Relaxed structures from a DFT study of CH3CH adsorbed on Si-terminated tetragonal MoSi2(112)

They can include metastable forms and reference structures, such as a clean host or a free molecule. Learned potentials proposed many of the starting structures, and made any amorphous part.

A slab (C2H4Mo24Si60), relaxed in rev-vdW-DF2 with the first 48 atoms held:
90
Lattice="12.8556 0 0 -3.222 9.6417 0 0 0 25" pbc="T T F"
Si 3.178 3.18 6
Si 9.606 3.18 6
Si -0.039 6.394 6
Si 6.389 6.394 6
Si 3.172 9.608 6
Si 9.6 9.608 6
Si 5.609 2.397 6.673
Si 12.036 2.397 6.673
Si 2.392 5.611 6.673
Si 8.82 5.611 6.673
Si -0.825 8.825 6.673
Si 5.603 8.825 6.673
Mo 1.581 1.583 7.321
Mo 8.009 1.583 7.321
Mo 4.793 4.797 7.321
Mo 11.22 4.797 7.321
Mo 1.576 8.011 7.321
Mo 8.004 8.011 7.321
Si 3.982 0.769 7.968
Si 10.41 0.769 7.968
Si 0.765 3.983 7.968
Si 7.193 3.983 7.968
Si 3.977 7.197 7.968
Si 10.404 7.197 7.968
Si 3.196 3.199 8.641
Si 9.624 3.199 8.641
Si -0.02 6.413 8.641
Si 6.407 6.413 8.641
Si 3.191 9.627 8.641
Si 9.619 9.627 8.641
Mo 5.597 2.385 9.289
Mo 12.024 2.385 9.289
Mo 2.38 5.599 9.289
Mo 8.808 5.599 9.289
Mo -0.836 8.813 9.289
Mo 5.591 8.813 9.289
Si 1.57 1.571 9.937
Si 7.997 1.571 9.937
Si 4.781 4.785 9.937
Si 11.209 4.785 9.937
Si 1.564 7.999 9.937
Si 7.992 7.999 9.937
Si 4 0.787 10.609
Si 10.428 0.787 10.609
Si 0.784 4.001 10.609
Si 7.212 4.001 10.609
Si 3.995 7.215 10.609
Si 10.423 7.215 10.609
Mo 3.196 3.19 11.276
Mo 9.609 3.192 11.259
Mo -0.011 6.424 11.33
Mo 6.4 6.398 11.261
Mo 3.179 9.622 11.258
Mo 9.605 9.614 11.261
Si 5.61 2.397 11.848
Si 5.61 8.828 11.844
Si 12.028 2.39 11.854
Si 2.385 5.612 11.888
Si 8.826 5.606 11.852
Si -0.819 8.822 11.852
Si 1.554 1.588 12.716
Si 7.999 1.586 12.726
Si 4.801 4.801 12.704
Si 11.193 4.786 12.721
Si 7.993 8.009 12.723
Si 1.599 8.054 12.653
Mo 0.786 3.987 13.12
Mo 4.014 0.816 13.171
Mo 10.441 0.808 13.176
Mo 7.227 4.023 13.174
Mo -2.401 7.24 13.183
Mo 4.023 7.233 13.159
Si 3.158 9.62 13.85
Si 12.763 0.018 13.855
Si 3.158 3.218 13.871
Si 9.577 3.216 13.863
Si 6.364 6.422 13.858
Si -0.118 6.306 13.954
Si 5.625 2.476 14.329
Si 11.956 2.616 14.345
Si 8.748 5.806 14.336
Si 5.559 8.953 14.319
Si -0.992 9.11 14.302
Si 2.481 5.641 14.393
C 1.071 6.283 15.525
H 1.853 8.265 15.982
H 0.644 5.409 16.051
C 1.265 7.464 16.456
H 0.299 7.904 16.76
H 1.792 7.151 17.372

A slab (C2H4Mo24Si60), relaxed in rev-vdW-DF2 with the first 48 atoms held:
90
Lattice="12.8556 0 0 -3.222 9.6417 0 0 0 25" pbc="T T F"
Si 3.178 3.18 6
Si 9.606 3.18 6
Si -0.039 6.394 6
Si 6.389 6.394 6
Si 3.172 9.608 6
Si 9.6 9.608 6
Si 5.609 2.397 6.673
Si 12.036 2.397 6.673
Si 2.392 5.611 6.673
Si 8.82 5.611 6.673
Si -0.825 8.825 6.673
Si 5.603 8.825 6.673
Mo 1.581 1.583 7.321
Mo 8.009 1.583 7.321
Mo 4.793 4.797 7.321
Mo 11.22 4.797 7.321
Mo 1.576 8.011 7.321
Mo 8.004 8.011 7.321
Si 3.982 0.769 7.968
Si 10.41 0.769 7.968
Si 0.765 3.983 7.968
Si 7.193 3.983 7.968
Si 3.977 7.197 7.968
Si 10.404 7.197 7.968
Si 3.196 3.199 8.641
Si 9.624 3.199 8.641
Si -0.02 6.413 8.641
Si 6.407 6.413 8.641
Si 3.191 9.627 8.641
Si 9.619 9.627 8.641
Mo 5.597 2.385 9.289
Mo 12.024 2.385 9.289
Mo 2.38 5.599 9.289
Mo 8.808 5.599 9.289
Mo -0.836 8.813 9.289
Mo 5.591 8.813 9.289
Si 1.57 1.571 9.937
Si 7.997 1.571 9.937
Si 4.781 4.785 9.937
Si 11.209 4.785 9.937
Si 1.564 7.999 9.937
Si 7.992 7.999 9.937
Si 4 0.787 10.609
Si 10.428 0.787 10.609
Si 0.784 4.001 10.609
Si 7.212 4.001 10.609
Si 3.995 7.215 10.609
Si 10.423 7.215 10.609
Mo 3.19 3.185 11.262
Mo 9.615 3.19 11.269
Mo -0.029 6.402 11.262
Mo 6.401 6.397 11.262
Mo 3.18 9.621 11.263
Mo 9.61 9.615 11.263
Si 12.037 2.402 11.849
Si 2.401 5.612 11.849
Si -0.829 8.831 11.845
Si 5.613 2.412 11.874
Si 8.808 5.614 11.85
Si 5.599 8.839 11.852
Si 1.594 1.569 12.729
Si 8.009 1.573 12.737
Si 4.806 4.768 12.747
Si 11.248 4.784 12.712
Si 1.586 7.992 12.714
Si 8.021 7.997 12.72
Mo 4.016 0.807 13.166
Mo 10.453 0.808 13.17
Mo 0.812 4.025 13.169
Mo 7.246 4.028 13.223
Mo -2.402 7.245 13.176
Mo 4.024 7.235 13.167
Si 6.442 6.356 13.839
Si 3.23 9.539 13.845
Si 9.664 3.132 13.858
Si 3.224 3.154 13.859
Si 0.012 6.362 13.861
Si 9.642 9.572 13.862
Si -0.566 2.284 14.325
Si 2.609 5.522 14.328
Si 9.13 5.475 14.303
Si -0.575 8.723 14.317
Si 5.894 8.674 14.33
Si 5.831 2.142 14.38
C 6.667 3.304 15.486
H 7.572 2.847 15.912
H 5.088 4.719 16.011
C 5.986 4.255 16.448
H 6.665 5.069 16.754
H 5.673 3.728 17.367

A slab (C2H4Mo24Si60), relaxed in rev-vdW-DF2 with the first 48 atoms held:
90
Lattice="12.8556 0 0 -3.222 9.6417 0 0 0 25" pbc="T T F"
Si 3.178 3.18 6
Si 9.606 3.18 6
Si -0.039 6.394 6
Si 6.389 6.394 6
Si 3.172 9.608 6
Si 9.6 9.608 6
Si 5.609 2.397 6.673
Si 12.036 2.397 6.673
Si 2.392 5.611 6.673
Si 8.82 5.611 6.673
Si -0.825 8.825 6.673
Si 5.603 8.825 6.673
Mo 1.581 1.583 7.321
Mo 8.009 1.583 7.321
Mo 4.793 4.797 7.321
Mo 11.22 4.797 7.321
Mo 1.576 8.011 7.321
Mo 8.004 8.011 7.321
Si 3.982 0.769 7.968
Si 10.41 0.769 7.968
Si 0.765 3.983 7.968
Si 7.193 3.983 7.968
Si 3.977 7.197 7.968
Si 10.404 7.197 7.968
Si 3.196 3.199 8.641
Si 9.624 3.199 8.641
Si -0.02 6.413 8.641
Si 6.407 6.413 8.641
Si 3.191 9.627 8.641
Si 9.619 9.627 8.641
Mo 5.597 2.385 9.289
Mo 12.024 2.385 9.289
Mo 2.38 5.599 9.289
Mo 8.808 5.599 9.289
Mo -0.836 8.813 9.289
Mo 5.591 8.813 9.289
Si 1.57 1.571 9.937
Si 7.997 1.571 9.937
Si 4.781 4.785 9.937
Si 11.209 4.785 9.937
Si 1.564 7.999 9.937
Si 7.992 7.999 9.937
Si 4 0.787 10.609
Si 10.428 0.787 10.609
Si 0.784 4.001 10.609
Si 7.212 4.001 10.609
Si 3.995 7.215 10.609
Si 10.423 7.215 10.609
Mo 3.195 3.19 11.28
Mo 9.609 3.191 11.258
Mo -0.011 6.423 11.325
Mo 6.401 6.397 11.259
Mo 3.179 9.624 11.26
Mo 9.605 9.615 11.26
Si 5.612 2.395 11.848
Si 5.613 8.828 11.843
Si 12.029 2.391 11.851
Si 2.384 5.612 11.887
Si 8.824 5.607 11.851
Si -0.82 8.823 11.856
Si 1.604 8.056 12.638
Si 1.554 1.586 12.721
Si 7.995 1.584 12.731
Si 4.801 4.802 12.708
Si 11.19 4.785 12.725
Si 7.992 8.008 12.726
Mo 0.785 3.99 13.126
Mo 4.014 0.814 13.177
Mo 10.442 0.808 13.175
Mo 7.228 4.023 13.174
Mo -2.401 7.239 13.18
Mo 4.026 7.233 13.15
Si 12.762 0.014 13.853
Si 3.155 3.221 13.878
Si 9.578 3.215 13.862
Si -0.11 6.316 13.935
Si 6.366 6.425 13.858
Si 3.146 9.616 13.861
Si 5.606 2.5 14.326
Si 11.957 2.607 14.336
Si 8.755 5.798 14.336
Si 5.54 8.97 14.315
Si -0.995 9.109 14.314
Si 2.471 5.665 14.389
C 1.108 6.437 15.484
H 1.365 7.471 15.77
H 0.273 4.628 16.398
C 0.518 5.667 16.667
H -0.402 6.147 17.037
H 1.24 5.645 17.5

A slab (C2H4Mo24Si60), relaxed in rev-vdW-DF2 with the first 48 atoms held:
90
Lattice="12.8556 0 0 -3.222 9.6417 0 0 0 25" pbc="T T F"
Si 3.178 3.18 6
Si 9.606 3.18 6
Si -0.039 6.394 6
Si 6.389 6.394 6
Si 3.172 9.608 6
Si 9.6 9.608 6
Si 5.609 2.397 6.673
Si 12.036 2.397 6.673
Si 2.392 5.611 6.673
Si 8.82 5.611 6.673
Si -0.825 8.825 6.673
Si 5.603 8.825 6.673
Mo 1.581 1.583 7.321
Mo 8.009 1.583 7.321
Mo 4.793 4.797 7.321
Mo 11.22 4.797 7.321
Mo 1.576 8.011 7.321
Mo 8.004 8.011 7.321
Si 3.982 0.769 7.968
Si 10.41 0.769 7.968
Si 0.765 3.983 7.968
Si 7.193 3.983 7.968
Si 3.977 7.197 7.968
Si 10.404 7.197 7.968
Si 3.196 3.199 8.641
Si 9.624 3.199 8.641
Si -0.02 6.413 8.641
Si 6.407 6.413 8.641
Si 3.191 9.627 8.641
Si 9.619 9.627 8.641
Mo 5.597 2.385 9.289
Mo 12.024 2.385 9.289
Mo 2.38 5.599 9.289
Mo 8.808 5.599 9.289
Mo -0.836 8.813 9.289
Mo 5.591 8.813 9.289
Si 1.57 1.571 9.937
Si 7.997 1.571 9.937
Si 4.781 4.785 9.937
Si 11.209 4.785 9.937
Si 1.564 7.999 9.937
Si 7.992 7.999 9.937
Si 4 0.787 10.609
Si 10.428 0.787 10.609
Si 0.784 4.001 10.609
Si 7.212 4.001 10.609
Si 3.995 7.215 10.609
Si 10.423 7.215 10.609
Mo 3.187 3.188 11.262
Mo 9.616 3.193 11.271
Mo -0.032 6.404 11.269
Mo 6.401 6.399 11.258
Mo 3.182 9.615 11.262
Mo 9.612 9.612 11.264
Si 5.604 2.403 11.845
Si 2.395 5.615 11.849
Si -0.837 8.83 11.849
Si 12.033 2.41 11.852
Si 8.823 5.625 11.876
Si 5.61 8.827 11.851
Si 1.6 1.569 12.722
Si 8.019 1.56 12.715
Si 4.802 4.781 12.73
Si 11.222 4.787 12.738
Si 1.602 7.998 12.713
Si 8.017 7.983 12.73
Mo 4.032 0.817 13.173
Mo 10.46 0.805 13.171
Mo 0.809 4.023 13.167
Mo 7.228 4.019 13.162
Mo -2.403 7.245 13.225
Mo 4.023 7.238 13.169
Si 9.654 9.567 13.847
Si 3.222 3.149 13.861
Si 9.66 3.097 13.858
Si 0.016 6.348 13.855
Si 6.433 6.353 13.853
Si 3.225 9.573 13.862
Si -0.518 2.245 14.328
Si 5.862 2.291 14.316
Si 2.628 5.509 14.326
Si -0.514 8.696 14.3
Si 5.851 8.708 14.33
Si 9.065 5.335 14.373
C 9.756 6.595 15.469
H 9.005 7.321 15.805
H -1.353 5.502 16.2
C -2.054 6.288 16.525
H -1.455 7.18 16.776
H 10.325 5.941 17.458

A slab (C2H4Mo24Si60), relaxed in rev-vdW-DF2 with the first 48 atoms held:
90
Lattice="12.8556 0 0 -3.222 9.6417 0 0 0 25" pbc="T T F"
Si 3.178 3.18 6
Si 9.606 3.18 6
Si -0.039 6.394 6
Si 6.389 6.394 6
Si 3.172 9.608 6
Si 9.6 9.608 6
Si 5.609 2.397 6.673
Si 12.036 2.397 6.673
Si 2.392 5.611 6.673
Si 8.82 5.611 6.673
Si -0.825 8.825 6.673
Si 5.603 8.825 6.673
Mo 1.581 1.583 7.321
Mo 8.009 1.583 7.321
Mo 4.793 4.797 7.321
Mo 11.22 4.797 7.321
Mo 1.576 8.011 7.321
Mo 8.004 8.011 7.321
Si 3.982 0.769 7.968
Si 10.41 0.769 7.968
Si 0.765 3.983 7.968
Si 7.193 3.983 7.968
Si 3.977 7.197 7.968
Si 10.404 7.197 7.968
Si 3.196 3.199 8.641
Si 9.624 3.199 8.641
Si -0.02 6.413 8.641
Si 6.407 6.413 8.641
Si 3.191 9.627 8.641
Si 9.619 9.627 8.641
Mo 5.597 2.385 9.289
Mo 12.024 2.385 9.289
Mo 2.38 5.599 9.289
Mo 8.808 5.599 9.289
Mo -0.836 8.813 9.289
Mo 5.591 8.813 9.289
Si 1.57 1.571 9.937
Si 7.997 1.571 9.937
Si 4.781 4.785 9.937
Si 11.209 4.785 9.937
Si 1.564 7.999 9.937
Si 7.992 7.999 9.937
Si 4 0.787 10.609
Si 10.428 0.787 10.609
Si 0.784 4.001 10.609
Si 7.212 4.001 10.609
Si 3.995 7.215 10.609
Si 10.423 7.215 10.609
Mo 3.187 3.2 11.275
Mo 9.62 3.186 11.258
Mo -0.028 6.399 11.261
Mo 6.395 6.401 11.26
Mo 3.202 9.634 11.33
Mo 9.604 9.613 11.261
Si 12.036 2.402 11.849
Si 8.827 5.615 11.842
Si 5.609 2.39 11.883
Si 2.385 5.619 11.852
Si -0.835 8.821 11.855
Si 5.601 8.828 11.851
Si 8.051 1.605 12.648
Si 1.579 1.565 12.735
Si 4.796 4.804 12.684
Si 11.233 4.78 12.735
Si 1.562 7.988 12.717
Si 8.018 7.982 12.719
Mo 3.994 0.792 13.123
Mo 10.455 0.8 13.164
Mo 0.81 4.022 13.179
Mo 7.227 4.024 13.156
Mo -2.412 7.231 13.177
Mo 4.024 7.242 13.189
Si 3.224 3.148 13.869
Si 9.627 3.136 13.851
Si 6.435 6.327 13.864
Si -0.002 6.374 13.864
Si 9.638 9.576 13.857
Si 3.084 9.518 13.96
Si -0.617 2.307 14.328
Si 9.014 5.507 14.31
Si 2.571 5.55 14.331
Si 5.901 8.653 14.296
Si -0.621 8.755 14.343
Si 5.672 2.46 14.392
C 6.309 1.062 15.533
H 8.296 1.839 15.985
H 5.436 0.64 16.062
C 7.497 1.248 16.458
H 7.936 0.278 16.751
H 7.188 1.767 17.379
